Relaxed structures from a DFT study of the reaction Ru(dmbd)(CO)3 → C9H9O3Ru* + H* (dissociative adsorption; dmbd = 2,3-dimethylbutadiene) on bare Ru(0001)

They can include metastable forms and reference structures, such as a clean host or a free molecule. Learned potentials proposed many of the starting structures, and made any amorphous part.

A slab (C9H10O3Ru65), relaxed in r2SCAN+rVV10 with the first 32 atoms held:
87
Lattice="10.788 0 0 -5.394 9.3427 0 0 0 25" pbc="T T F"
Ru 0 1.557 6
Ru 2.697 1.557 6
Ru 5.394 1.557 6
Ru 8.091 1.557 6
Ru -1.348 3.893 6
Ru 1.349 3.893 6
Ru 4.046 3.893 6
Ru 6.743 3.893 6
Ru -2.697 6.229 6
Ru 0 6.229 6
Ru 2.697 6.229 6
Ru 5.394 6.229 6
Ru -4.045 8.564 6
Ru -1.348 8.564 6
Ru 1.349 8.564 6
Ru 4.046 8.564 6
Ru 1.349 0.779 8.126
Ru 4.045 0.779 8.126
Ru 6.743 0.779 8.126
Ru 9.44 0.779 8.126
Ru 0 3.114 8.126
Ru 2.697 3.114 8.126
Ru 5.394 3.114 8.126
Ru 8.091 3.114 8.126
Ru -1.348 5.45 8.126
Ru 1.349 5.45 8.126
Ru 4.046 5.45 8.126
Ru 6.743 5.45 8.126
Ru -2.697 7.786 8.126
Ru 0 7.786 8.126
Ru 2.697 7.786 8.126
Ru 5.394 7.786 8.126
Ru -0.021 1.564 10.241
Ru 2.7 1.556 10.244
Ru -1.339 3.9 10.215
Ru 6.729 3.903 10.233
Ru -4.048 8.559 10.246
Ru -1.35 8.568 10.243
Ru 5.389 1.558 10.262
Ru 8.103 1.556 10.26
Ru 1.34 3.893 10.26
Ru 4.036 3.893 10.26
Ru -2.697 6.22 10.26
Ru -0.007 6.228 10.253
Ru 2.693 6.232 10.267
Ru 5.391 6.226 10.256
Ru 1.35 8.562 10.255
Ru 4.04 8.575 10.262
Ru 1.394 0.745 12.294
Ru 6.717 0.723 12.3
Ru 4.045 0.761 12.29
Ru 2.706 3.128 12.289
Ru 5.351 3.126 12.317
Ru 1.345 5.443 12.305
Ru -1.348 5.464 12.303
Ru 4.026 5.462 12.3
Ru 6.73 5.497 12.292
Ru 5.391 7.744 12.291
Ru -2.69 7.771 12.291
Ru -0.01 7.79 12.294
Ru 2.699 7.772 12.308
Ru 8.09 3.133 12.363
Ru -0.02 3.17 12.407
Ru 9.378 0.751 12.463
C 0.024 1.646 13.766
C 7.168 2.88 14.031
O 0.964 1.024 14.34
O 6.046 2.986 14.493
Ru 9.075 2.378 14.825
C 8.663 0.565 15.19
H -0.246 5.742 15.16
H -2.392 5.859 15.163
H 1.119 4.631 15.337
O 3.019 8.905 15.699
C 0.212 5.002 15.818
H 6.907 5.136 15.787
C -2.826 5.309 16.002
H 0.827 2.37 16.174
C -0.703 3.875 16.177
C -2.117 4.023 16.284
C -0.207 2.558 16.429
H 6.886 2.86 16.604
C 7.966 2.835 16.663
H 0.513 5.517 16.738
H -2.769 5.955 16.884
H -0.563 1.983 17.275
H 8.353 2.201 17.451

A slab (C9H10O3Ru65), relaxed in r2SCAN+rVV10 with the first 32 atoms held:
87
Lattice="10.788 0 0 -5.394 9.3427 0 0 0 25" pbc="T T F"
Ru 0 1.557 6
Ru 2.697 1.557 6
Ru 5.394 1.557 6
Ru 8.091 1.557 6
Ru -1.348 3.893 6
Ru 1.349 3.893 6
Ru 4.046 3.893 6
Ru 6.743 3.893 6
Ru -2.697 6.229 6
Ru 0 6.229 6
Ru 2.697 6.229 6
Ru 5.394 6.229 6
Ru -4.045 8.564 6
Ru -1.348 8.564 6
Ru 1.349 8.564 6
Ru 4.046 8.564 6
Ru 1.349 0.779 8.126
Ru 4.045 0.779 8.126
Ru 6.743 0.779 8.126
Ru 9.44 0.779 8.126
Ru 0 3.114 8.126
Ru 2.697 3.114 8.126
Ru 5.394 3.114 8.126
Ru 8.091 3.114 8.126
Ru -1.348 5.45 8.126
Ru 1.349 5.45 8.126
Ru 4.046 5.45 8.126
Ru 6.743 5.45 8.126
Ru -2.697 7.786 8.126
Ru 0 7.786 8.126
Ru 2.697 7.786 8.126
Ru 5.394 7.786 8.126
Ru 2.696 1.553 10.245
Ru 5.39 1.553 10.246
Ru -1.351 3.903 10.203
Ru 1.347 3.899 10.247
Ru 6.739 3.899 10.245
Ru -4.051 8.553 10.249
Ru -1.351 8.563 10.235
Ru 1.35 8.552 10.249
Ru -0.023 1.566 10.268
Ru 8.108 1.567 10.268
Ru 4.044 3.895 10.26
Ru -2.692 6.222 10.258
Ru -0.009 6.222 10.258
Ru 2.695 6.235 10.259
Ru 5.391 6.235 10.259
Ru 4.043 8.577 10.265
Ru 1.398 0.738 12.308
Ru 6.685 0.737 12.309
Ru 4.041 0.785 12.275
Ru 2.727 3.136 12.28
Ru 5.358 3.138 12.28
Ru -1.353 5.428 12.306
Ru 1.356 5.47 12.301
Ru 4.043 5.467 12.304
Ru 6.73 5.47 12.301
Ru -2.684 7.765 12.287
Ru -0.019 7.766 12.287
Ru 2.701 7.764 12.3
Ru 5.384 7.764 12.3
Ru 9.436 0.769 12.427
Ru 0.035 3.149 12.409
Ru 8.049 3.147 12.41
C 0.456 1.95 13.932
C 7.627 1.951 13.933
O 1.407 1.307 14.402
O 6.675 1.308 14.402
Ru -1.352 2.394 14.838
H -2.413 5.961 14.992
H -0.312 5.967 14.988
H 1.138 5.002 15.291
H 6.932 4.985 15.293
C 9.437 0.597 15.434
C -2.901 5.307 15.717
C 0.18 5.317 15.714
O 4.044 8.921 15.957
C -2.07 4.13 16.112
C -0.642 4.134 16.11
H 1.05 2.833 16.362
H 7.035 2.818 16.368
C -0.019 2.916 16.521
C 8.104 2.908 16.525
H -3.123 5.903 16.609
H 0.398 5.915 16.606
H -0.379 2.376 17.388
H 8.47 2.371 17.391

A slab (C9H10O3Ru65), relaxed in r2SCAN+rVV10 with the first 32 atoms held:
87
Lattice="10.788 0 0 -5.394 9.3427 0 0 0 25" pbc="T T F"
Ru 0 1.557 6
Ru 2.697 1.557 6
Ru 5.394 1.557 6
Ru 8.091 1.557 6
Ru -1.348 3.893 6
Ru 1.349 3.893 6
Ru 4.046 3.893 6
Ru 6.743 3.893 6
Ru -2.697 6.229 6
Ru 0 6.229 6
Ru 2.697 6.229 6
Ru 5.394 6.229 6
Ru -4.045 8.564 6
Ru -1.348 8.564 6
Ru 1.349 8.564 6
Ru 4.046 8.564 6
Ru 1.349 0.779 8.126
Ru 4.045 0.779 8.126
Ru 6.743 0.779 8.126
Ru 9.44 0.779 8.126
Ru 0 3.114 8.126
Ru 2.697 3.114 8.126
Ru 5.394 3.114 8.126
Ru 8.091 3.114 8.126
Ru -1.348 5.45 8.126
Ru 1.349 5.45 8.126
Ru 4.046 5.45 8.126
Ru 6.743 5.45 8.126
Ru -2.697 7.786 8.126
Ru 0 7.786 8.126
Ru 2.697 7.786 8.126
Ru 5.394 7.786 8.126
Ru 0.012 1.564 10.247
Ru 5.398 1.553 10.248
Ru 1.345 3.905 10.249
Ru -2.709 6.225 10.241
Ru 2.691 6.223 10.247
Ru -1.343 8.577 10.248
Ru 1.342 8.563 10.219
Ru 4.064 8.574 10.24
Ru 2.692 1.555 10.261
Ru 8.074 1.552 10.251
Ru -1.357 3.878 10.251
Ru 4.044 3.896 10.265
Ru 6.745 3.888 10.257
Ru 0.006 6.238 10.26
Ru 5.393 6.224 10.259
Ru -4.05 8.563 10.262
Ru 1.343 0.784 12.296
Ru 4.027 0.819 12.297
Ru 9.473 0.817 12.315
Ru 0.03 3.133 12.282
Ru 2.694 3.072 12.297
Ru 5.402 3.109 12.299
Ru 8.059 3.12 12.298
Ru -1.36 5.434 12.318
Ru 4.068 5.421 12.339
Ru 6.712 5.447 12.29
Ru -2.74 7.816 12.29
Ru 2.72 7.8 12.3
Ru 5.412 7.778 12.288
Ru 6.686 0.722 12.419
Ru 1.313 5.444 12.378
Ru -0.127 7.74 12.405
C 2.486 6.398 13.824
C 7.897 0.539 13.996
H -1.623 5.846 14.122
C -1.111 6.891 14.16
O 8.86 1.169 14.436
O 3.369 5.707 14.393
H -1.969 7.559 14.411
Ru 1.509 8.178 14.593
H 4.533 0.08 14.925
H 0.143 4.688 14.975
C -0.209 6.772 15.345
C -0.136 9.192 15.699
C 0.098 5.379 15.821
C 2.783 8.134 15.953
C -0.001 7.879 16.215
H 5.509 0.681 16.347
H 1.049 5.316 16.347
H -0.695 5.029 16.492
O 3.636 8.122 16.721
C 0.402 7.68 17.649
H 1.084 6.845 17.797
H 0.864 8.582 18.048
H -0.5 7.479 18.234

A slab (C9H10O3Ru65), relaxed in r2SCAN+rVV10 with the first 32 atoms held:
87
Lattice="10.788 0 0 -5.394 9.3427 0 0 0 25" pbc="T T F"
Ru 0 1.557 6
Ru 2.697 1.557 6
Ru 5.394 1.557 6
Ru 8.091 1.557 6
Ru -1.348 3.893 6
Ru 1.348 3.893 6
Ru 4.045 3.893 6
Ru 6.743 3.893 6
Ru -2.697 6.228 6
Ru 0 6.228 6
Ru 2.697 6.228 6
Ru 5.394 6.228 6
Ru -4.045 8.564 6
Ru -1.348 8.564 6
Ru 1.348 8.564 6
Ru 4.045 8.564 6
Ru 1.348 0.779 8.126
Ru 4.045 0.779 8.126
Ru 6.743 0.779 8.126
Ru 9.44 0.779 8.126
Ru 0 3.114 8.126
Ru 2.697 3.114 8.126
Ru 5.394 3.114 8.126
Ru 8.091 3.114 8.126
Ru -1.348 5.45 8.126
Ru 1.348 5.45 8.126
Ru 4.045 5.45 8.126
Ru 6.743 5.45 8.126
Ru -2.697 7.786 8.126
Ru 0 7.786 8.126
Ru 2.697 7.786 8.126
Ru 5.394 7.786 8.126
Ru 6.739 3.893 10.248
Ru -2.698 6.231 10.248
Ru 2.693 6.233 10.248
Ru 4.04 8.565 10.248
Ru -0.002 1.556 10.254
Ru 2.698 1.556 10.259
Ru 5.392 1.559 10.253
Ru 8.091 1.561 10.259
Ru -1.354 3.896 10.26
Ru 1.348 3.895 10.253
Ru 4.046 3.893 10.253
Ru -0.003 6.227 10.259
Ru 5.394 6.229 10.252
Ru -4.046 8.564 10.253
Ru -1.351 8.565 10.253
Ru 1.348 8.565 10.26
Ru 1.345 0.78 12.303
Ru 4.014 0.797 12.293
Ru 6.747 0.802 12.341
Ru 9.462 0.78 12.296
Ru -0.004 3.117 12.304
Ru 2.695 3.117 12.303
Ru 5.382 3.134 12.297
Ru 8.098 3.135 12.3
Ru -1.363 5.434 12.3
Ru 1.358 5.43 12.296
Ru 6.743 5.45 12.306
Ru 4.039 5.458 12.305
Ru -2.72 7.786 12.297
Ru -0.017 7.77 12.341
Ru 2.735 7.765 12.291
Ru 5.384 7.787 12.305
H 7.128 0.114 14.206
H 0.78 7.786 14.204
C 6.705 0.836 14.943
C -0.055 7.781 14.943
H 4.188 2.609 15.045
H -2.863 9.027 15.04
H 7.301 1.724 15.107
H -0.514 6.814 15.108
C 5.336 0.849 15.387
C -0.765 8.95 15.387
C 4.731 2.131 15.872
C -2.176 8.816 15.871
H 5.508 2.826 16.192
H -2.373 7.796 16.201
O 3.745 7.211 16.391
C 2.755 7.773 16.473
Ru 1.083 8.721 16.613
H 2.98 0.16 16.682
H 4.028 1.984 16.691
C 7.042 0.642 17.922
C 0.288 7.587 17.922
O 7.37 1.427 18.687
O -0.218 6.902 18.686

A slab (C9H10O3Ru65), relaxed in r2SCAN+rVV10 with the first 32 atoms held:
87
Lattice="10.788 0 0 -5.394 9.3427 0 0 0 25" pbc="T T F"
Ru 0 1.557 6
Ru 2.697 1.557 6
Ru 5.394 1.557 6
Ru 8.091 1.557 6
Ru -1.348 3.893 6
Ru 1.349 3.893 6
Ru 4.046 3.893 6
Ru 6.743 3.893 6
Ru -2.697 6.229 6
Ru 0 6.229 6
Ru 2.697 6.229 6
Ru 5.394 6.229 6
Ru -4.045 8.564 6
Ru -1.348 8.564 6
Ru 1.349 8.564 6
Ru 4.046 8.564 6
Ru 1.349 0.779 8.126
Ru 4.045 0.779 8.126
Ru 6.743 0.779 8.126
Ru 9.44 0.779 8.126
Ru 0 3.114 8.126
Ru 2.697 3.114 8.126
Ru 5.394 3.114 8.126
Ru 8.091 3.114 8.126
Ru -1.348 5.45 8.126
Ru 1.349 5.45 8.126
Ru 4.046 5.45 8.126
Ru 6.743 5.45 8.126
Ru -2.697 7.786 8.126
Ru 0 7.786 8.126
Ru 2.697 7.786 8.126
Ru 5.394 7.786 8.126
Ru 5.386 1.541 10.242
Ru 2.686 1.557 10.223
Ru 8.095 1.555 10.246
Ru -1.357 3.891 10.243
Ru 1.328 3.917 10.215
Ru 4.054 3.895 10.231
Ru 6.747 3.901 10.228
Ru 4.043 8.563 10.237
Ru -0.017 1.551 10.253
Ru -2.705 6.24 10.26
Ru 0.012 6.231 10.254
Ru 2.704 6.228 10.265
Ru 5.39 6.225 10.261
Ru -4.035 8.563 10.253
Ru -1.348 8.578 10.26
Ru 1.344 8.568 10.255
Ru 2.705 3.117 12.238
Ru 9.424 0.744 12.279
Ru 1.333 0.757 12.302
Ru 6.782 0.757 12.336
Ru 0.002 3.132 12.309
Ru 5.428 3.11 12.294
Ru 8.093 3.138 12.279
Ru -1.392 5.463 12.28
Ru -0.009 7.75 12.292
Ru -2.661 7.795 12.295
Ru 2.689 7.811 12.312
Ru 5.398 7.837 12.345
Ru 4.031 0.788 12.431
Ru 1.308 5.371 12.426
Ru 6.791 5.437 12.362
Ru 4.07 5.377 12.468
H 2.63 6.251 13.343
C 5.436 6.313 13.748
C 5.243 1.284 13.966
H 0.72 1.275 14.249
H 0.021 3.344 14.307
C 0.878 4.086 14.285
O 6.226 0.761 14.492
Ru 4.045 2.934 14.498
H 0.43 4.969 14.755
O 5.517 6.47 14.93
H 1.881 0.143 15.056
C 1.997 3.58 15.138
C 1.324 1.075 15.162
C 5.638 3.544 15.336
H 2.994 5.498 15.262
C 2.218 2.21 15.535
C 2.99 4.484 15.639
H 0.566 0.914 15.939
O 6.573 3.845 15.921
C 3.388 1.935 16.318
H 3.633 0.886 16.446
H 3.303 4.401 16.673
H 3.657 2.556 17.164

A slab (C9H10O3Ru65), relaxed in r2SCAN+rVV10 with the first 32 atoms held:
87
Lattice="10.788 0 0 -5.394 9.3427 0 0 0 25" pbc="T T F"
Ru 0 1.557 6
Ru 2.697 1.557 6
Ru 5.394 1.557 6
Ru 8.091 1.557 6
Ru -1.348 3.893 6
Ru 1.349 3.893 6
Ru 4.046 3.893 6
Ru 6.743 3.893 6
Ru -2.697 6.229 6
Ru 0 6.229 6
Ru 2.697 6.229 6
Ru 5.394 6.229 6
Ru -4.045 8.564 6
Ru -1.348 8.564 6
Ru 1.349 8.564 6
Ru 4.046 8.564 6
Ru 1.349 0.779 8.126
Ru 4.045 0.779 8.126
Ru 6.743 0.779 8.126
Ru 9.44 0.779 8.126
Ru 0 3.114 8.126
Ru 2.697 3.114 8.126
Ru 5.394 3.114 8.126
Ru 8.091 3.114 8.126
Ru -1.348 5.45 8.126
Ru 1.349 5.45 8.126
Ru 4.046 5.45 8.126
Ru 6.743 5.45 8.126
Ru -2.697 7.786 8.126
Ru 0 7.786 8.126
Ru 2.697 7.786 8.126
Ru 5.394 7.786 8.126
Ru 2.695 1.562 10.23
Ru 1.343 3.906 10.241
Ru 4.05 3.903 10.24
Ru 0.005 6.225 10.234
Ru 2.7 6.214 10.236
Ru -4.039 8.565 10.242
Ru 1.348 8.565 10.244
Ru 0.002 1.554 10.255
Ru 5.389 1.559 10.257
Ru 8.088 1.554 10.255
Ru -1.35 3.892 10.254
Ru 6.747 3.889 10.271
Ru -2.707 6.229 10.265
Ru 5.396 6.226 10.251
Ru -1.365 8.568 10.258
Ru 4.048 8.572 10.253
Ru 4.056 0.727 12.302
Ru 6.744 0.745 12.287
Ru 9.391 0.753 12.287
Ru 0.018 3.068 12.307
Ru 5.416 3.117 12.335
Ru 8.102 3.1 12.303
Ru -1.324 5.471 12.317
Ru 4.063 5.496 12.299
Ru 6.711 5.453 12.29
Ru 5.379 7.739 12.293
Ru -2.694 7.757 12.3
Ru 0.003 7.833 12.276
Ru 2.685 7.798 12.288
Ru 2.684 3.074 12.4
Ru 1.259 5.479 12.395
Ru 1.311 0.742 12.479
H 2.678 4.764 13.271
C 3.601 2.656 14.105
C 0.99 0.042 14.219
H 8.594 3.668 14.341
C 0.103 5.347 14.282
H -1.03 5.471 14.281
O 4.735 2.834 14.512
H 0.454 6.272 14.749
Ru 1.746 2.202 14.804
H 8.661 1.942 14.873
O -4.757 8.579 15.005
C 8.938 2.968 15.13
C 0.454 4.189 15.133
C -0.392 3.086 15.447
H 2.492 4.842 15.425
C 1.76 4.116 15.769
C 2.764 1.246 16.04
H 8.36 3.236 16.022
C 0.187 2.088 16.314
H -0.368 1.159 16.408
O 3.376 0.667 16.819
H 1.769 3.989 16.848
H 0.628 2.415 17.25

A slab (C9H10O3Ru65), relaxed in r2SCAN+rVV10 with the first 32 atoms held:
87
Lattice="10.788 0 0 -5.394 9.3427 0 0 0 25" pbc="T T F"
Ru 0 1.557 6
Ru 2.697 1.557 6
Ru 5.394 1.557 6
Ru 8.091 1.557 6
Ru -1.348 3.893 6
Ru 1.348 3.893 6
Ru 4.045 3.893 6
Ru 6.743 3.893 6
Ru -2.697 6.228 6
Ru 0 6.228 6
Ru 2.697 6.228 6
Ru 5.394 6.228 6
Ru -4.045 8.564 6
Ru -1.348 8.564 6
Ru 1.348 8.564 6
Ru 4.045 8.564 6
Ru 1.348 0.779 8.126
Ru 4.045 0.779 8.126
Ru 6.743 0.779 8.126
Ru 9.44 0.779 8.126
Ru 0 3.114 8.126
Ru 2.697 3.114 8.126
Ru 5.394 3.114 8.126
Ru 8.091 3.114 8.126
Ru -1.348 5.45 8.126
Ru 1.348 5.45 8.126
Ru 4.045 5.45 8.126
Ru 6.743 5.45 8.126
Ru -2.697 7.786 8.126
Ru 0 7.786 8.126
Ru 2.697 7.786 8.126
Ru 5.394 7.786 8.126
Ru -0.002 1.56 10.246
Ru 4.045 3.885 10.249
Ru -2.697 6.234 10.241
Ru 2.699 6.237 10.245
Ru 5.39 6.232 10.246
Ru 1.349 8.566 10.248
Ru 2.688 1.558 10.257
Ru 5.395 1.565 10.259
Ru 8.09 1.561 10.252
Ru -1.35 3.894 10.251
Ru 1.344 3.895 10.252
Ru 6.743 3.899 10.258
Ru 0 6.228 10.256
Ru -4.05 8.56 10.263
Ru -1.354 8.564 10.261
Ru 4.048 8.561 10.26
Ru 1.364 0.799 12.291
Ru 4.043 0.789 12.299
Ru 6.724 0.803 12.293
Ru 9.431 0.825 12.285
Ru -0.001 3.107 12.325
Ru 2.688 3.08 12.288
Ru 5.404 3.083 12.296
Ru 8.082 3.103 12.303
Ru 1.33 5.45 12.301
Ru 4.022 5.414 12.315
Ru -1.353 5.46 12.319
Ru 6.762 5.453 12.303
Ru -2.655 7.802 12.294
Ru -0.026 7.798 12.293
Ru 2.677 7.822 12.342
Ru 5.401 7.783 12.337
H -0.003 4.681 13.4
H 4.603 4.863 14.234
H 6.453 5.653 14.271
H 10.505 0.406 14.544
C 2.813 7.857 14.514
C 4.006 7.037 14.575
C 3.88 5.586 14.676
C 6.449 6.611 14.844
C 5.352 7.584 14.765
H 2.888 5.19 14.865
H 1.92 7.364 14.897
H 2.914 8.866 14.907
H -3.345 6.988 15.058
C 5.56 9.015 15.231
H -4.16 9.241 15.272
H 5.123 9.199 16.214
Ru 5.114 6.077 16.463
C 5.71 4.324 16.891
O 6.073 3.266 17.132
C 3.545 6.14 17.589
C 6.216 6.925 17.76
O 2.615 6.165 18.253
O -3.898 7.449 18.521
